Relaxed structures: Fm-3m PbTe(100) on P-31m SrSb2O6(10-12)

5 cells of PbTe(100) on 2 of SrSb2O6(10-12), with [031] along [1-210]; the film is strained by +3.0% and +2.8% in the plane and −0.3% along its normal. The learned potential PET-MAD placed the film on the substrate, for up to three pairs of terminations. DFT then relaxed up to 6 Å on each side of the interface, with the rest of the substrate held and the rest of the film rigid, and the same atoms of each slab alone.

The interface (96 O, 35 Pb, 32 Sb, 16 Sr and 35 Te atoms), relaxed in r2SCAN+rVV10:
214
Lattice="10.5722 0 0 0 10.603 0 0 0 53.76" pbc="T T F"
O 2.019 6.416 6.96
O 7.306 6.416 6.96
O 3.182 9.715 6.968
O 8.468 9.715 6.968
Sb 2.913 7.898 7.632
Sb 8.199 7.898 7.632
O 1.011 0.944 7.768
O 6.298 0.944 7.768
Sr 2.601 4.292 8.086
Sr 7.887 4.292 8.086
O 3.613 1.902 8.332
O 8.899 1.902 8.332
O 4.485 7.19 8.299
O 9.771 7.19 8.299
Sb 2.609 0.16 8.603
Sb 7.896 0.16 8.603
O 1.994 8.863 9.074
O 7.28 8.863 9.074
O 0.602 3.425 9.23
O 5.888 3.425 9.23
Sb 5.278 1.492 9.369
Sb 10.564 1.492 9.369
O 4.269 10.4 9.664
O 9.555 10.4 9.664
O 3.609 4.824 10.197
O 8.895 4.824 10.197
O 1.643 0.798 10.268
O 6.929 0.798 10.268
Sr 5.269 8.167 10.327
Sr 10.555 8.167 10.327
O 1.004 5.806 10.732
O 6.29 5.806 10.732
Sb 5.278 4.102 11.02
Sb 10.564 4.102 11.02
O 4.623 2.235 11.134
O 9.909 2.235 11.134
O 3.295 7.29 11.637
O 8.581 7.29 11.637
Sb 2.633 5.421 11.824
Sb 7.919 5.421 11.824
O 1.636 3.708 12.083
O 6.922 3.708 12.083
O 0.996 8.791 12.496
O 6.282 8.791 12.496
Sr 2.643 1.441 12.582
Sr 7.929 1.441 12.582
O 4.29 4.694 12.668
O 9.576 4.694 12.668
O 3.639 9.764 13.064
O 8.925 9.764 13.064
Sb 2.643 8.06 13.351
Sb 7.929 8.06 13.351
O 1.992 6.184 13.538
O 7.279 6.184 13.538
O 0.651 0.651 13.934
O 5.937 0.651 13.934
Sb 0 9.378 14.121
Sb 5.286 9.378 14.121
O 4.29 7.674 14.408
O 9.576 7.674 14.408
O 3.639 2.141 14.805
O 8.925 2.141 14.805
Sr 0 5.394 14.891
Sr 5.286 5.394 14.891
O 1.647 8.647 14.977
O 6.933 8.647 14.977
O 0.996 3.114 15.373
O 6.282 3.114 15.373
Sb 0 1.41 15.66
Sb 5.286 1.41 15.66
O 4.636 10.137 15.847
O 9.922 10.137 15.847
O 3.294 4.604 16.243
O 8.58 4.604 16.243
Sb 2.643 2.728 16.43
Sb 7.929 2.728 16.43
O 1.647 1.024 16.717
O 6.933 1.024 16.717
O 0.996 6.094 17.114
O 6.282 6.094 17.114
Sr 2.643 9.347 17.2
Sr 7.929 9.347 17.2
O 4.29 1.997 17.285
O 9.576 1.997 17.285
O 3.639 7.067 17.682
O 8.925 7.067 17.682
Sb 2.643 5.363 17.969
Sb 7.929 5.363 17.969
O 1.992 3.487 18.156
O 7.279 3.487 18.156
O 0.651 8.557 18.552
O 5.937 8.557 18.552
Sb 0 6.681 18.739
Sb 5.286 6.681 18.739
O 4.29 4.977 19.026
O 9.576 4.977 19.026
O 3.639 10.047 19.422
O 8.925 10.047 19.422
Sr 0 2.697 19.508
Sr 5.286 2.697 19.508
O 1.657 5.974 19.598
O 6.932 5.953 19.587
O 1.007 0.408 19.967
O 6.267 0.422 20
Sb 0.004 9.314 20.254
Sb 5.282 9.312 20.265
O 9.907 7.455 20.444
O 4.647 7.437 20.47
O 3.296 1.878 20.904
O 8.573 1.911 20.879
Sb 7.927 0.046 21.032
Sb 2.628 0.025 21.05
O 1.629 8.928 21.344
O 6.914 8.954 21.354
O 1.012 3.392 21.742
O 6.323 3.369 21.723
Sr 7.957 6.651 21.797
O 9.597 9.96 21.845
O 4.261 9.843 21.901
Sr 2.728 6.707 21.995
O 3.676 4.328 22.296
O 8.959 4.356 22.315
Sb 2.632 2.645 22.636
Sb 7.968 2.658 22.639
O 1.967 0.742 22.796
O 7.341 0.746 22.807
O 6.056 5.825 23.214
O 0.703 5.875 23.172
Sb 5.314 3.915 23.342
Sb 0.033 4 23.386
O 4.308 2.188 23.634
O 9.63 2.258 23.661
O 9.031 7.815 23.664
Sr 5.362 10.427 23.981
Sr 10.503 10.386 23.972
O 1.636 3.231 24.236
O 6.92 3.181 24.222
O 3.753 7.32 24.357
Sb 10.331 6.901 24.611
O 1.156 8.26 24.643
Sb 5.436 6.623 24.889
O 4.637 4.665 25.016
O 9.803 4.958 24.982
O 6.312 8.344 24.952
Pb 2.572 7.632 26.342
Pb 4.667 3.116 26.921
Te 8.076 1.417 27.099
Te 3.795 10.344 27.089
Pb 6.93 9.038 27.229
Pb 9.077 4.468 27.265
Te 9.845 7.645 27.308
Te 1.658 3.812 27.412
Pb 0.751 0.923 27.468
Te 5.978 5.933 27.521
Pb 8.048 1.506 30.313
Te 0.627 0.475 30.442
Te 4.892 2.676 30.406
Pb 3.939 10.104 30.417
Pb 1.879 3.843 30.471
Te 9.077 4.735 30.548
Te 2.782 6.915 30.494
Te 6.96 8.997 30.534
Pb 10.363 7.826 30.599
Pb 6.052 5.816 30.709
Pb 0.65 0.525 33.726
Te 8.05 1.586 33.726
Pb 4.879 2.646 33.726
Te 1.707 3.706 33.726
Pb 9.107 4.767 33.726
Te 5.936 5.827 33.726
Pb 2.764 6.887 33.726
Te 10.165 7.948 33.726
Pb 6.993 9.008 33.726
Te 3.821 10.068 33.726
Te 0.65 0.525 36.969
Pb 8.05 1.586 36.969
Te 4.879 2.646 36.969
Pb 1.707 3.706 36.969
Te 9.107 4.767 36.969
Pb 5.936 5.827 36.969
Te 2.764 6.887 36.969
Pb 10.165 7.948 36.969
Te 6.993 9.008 36.969
Pb 3.821 10.068 36.969
Pb 0.65 0.525 40.213
Te 8.05 1.586 40.213
Pb 4.879 2.646 40.213
Te 1.707 3.706 40.213
Pb 9.107 4.767 40.213
Te 5.936 5.827 40.213
Pb 2.764 6.887 40.213
Te 10.165 7.948 40.213
Pb 6.993 9.008 40.213
Te 3.821 10.068 40.213
Te 0.646 0.519 43.571
Pb 8.061 1.583 43.649
Te 4.875 2.639 43.571
Pb 1.718 3.704 43.649
Te 9.104 4.76 43.571
Pb 5.947 5.824 43.649
Te 2.761 6.88 43.571
Pb 10.175 7.945 43.649
Te 6.989 9.001 43.571
Pb 3.832 10.066 43.649
Pb 0.654 0.527 46.608
Pb 4.883 2.648 46.608
Pb 9.112 4.768 46.608
Pb 2.768 6.889 46.608
Pb 6.997 9.009 46.608
Te 8.053 1.577 46.739
Te 1.71 3.698 46.739
Te 5.939 5.818 46.739
Te 10.168 7.939 46.739
Te 3.825 10.06 46.739

The strained slab of Fm-3m PbTe(100) alone (35 Pb and 35 Te atoms), relaxed in r2SCAN+rVV10:
70
Lattice="10.5722 0 0 0 10.603 0 0 0 33.6" pbc="T T F"
Te 7.995 1.657 7.058
Te 1.652 3.779 7.058
Te 5.881 5.899 7.057
Te 10.11 8.021 7.058
Te 3.766 10.141 7.059
Pb 0.688 0.365 7.206
Pb 4.917 2.484 7.207
Pb 9.146 4.604 7.206
Pb 2.805 6.727 7.207
Pb 7.033 8.846 7.207
Pb 8.033 1.554 10.175
Pb 1.691 3.675 10.175
Pb 5.921 5.795 10.174
Pb 10.149 7.917 10.175
Pb 3.805 10.037 10.175
Te 0.6 0.573 10.257
Te 4.832 2.692 10.258
Te 9.06 4.813 10.257
Te 2.716 6.936 10.258
Te 6.945 9.057 10.258
Pb 0.627 0.504 13.553
Te 8.028 1.564 13.553
Pb 4.856 2.624 13.553
Te 1.684 3.685 13.553
Pb 9.085 4.745 13.553
Te 5.913 5.805 13.553
Pb 2.742 6.865 13.553
Te 10.142 7.926 13.553
Pb 6.971 8.986 13.553
Te 3.799 10.046 13.553
Te 0.627 0.504 16.797
Pb 8.028 1.564 16.797
Te 4.856 2.624 16.797
Pb 1.684 3.685 16.797
Te 9.085 4.745 16.797
Pb 5.913 5.805 16.797
Te 2.742 6.865 16.797
Pb 10.142 7.926 16.797
Te 6.971 8.986 16.797
Pb 3.799 10.046 16.797
Pb 0.627 0.504 20.041
Te 8.028 1.564 20.041
Pb 4.856 2.624 20.041
Te 1.684 3.685 20.041
Pb 9.085 4.745 20.041
Te 5.913 5.805 20.041
Pb 2.742 6.865 20.041
Te 10.142 7.926 20.041
Pb 6.971 8.986 20.041
Te 3.799 10.046 20.041
Te 0.624 0.497 23.398
Te 4.853 2.618 23.398
Te 9.081 4.738 23.398
Te 2.738 6.859 23.398
Te 6.967 8.979 23.398
Pb 8.038 1.561 23.476
Pb 1.695 3.682 23.476
Pb 5.924 5.803 23.476
Pb 10.153 7.923 23.476
Pb 3.81 10.044 23.476
Pb 0.631 0.505 26.436
Pb 4.86 2.626 26.436
Pb 9.089 4.746 26.436
Pb 2.746 6.867 26.436
Pb 6.975 8.988 26.436
Te 8.031 1.555 26.567
Te 1.688 3.676 26.567
Te 5.917 5.797 26.567
Te 10.145 7.917 26.567
Te 3.802 10.038 26.567
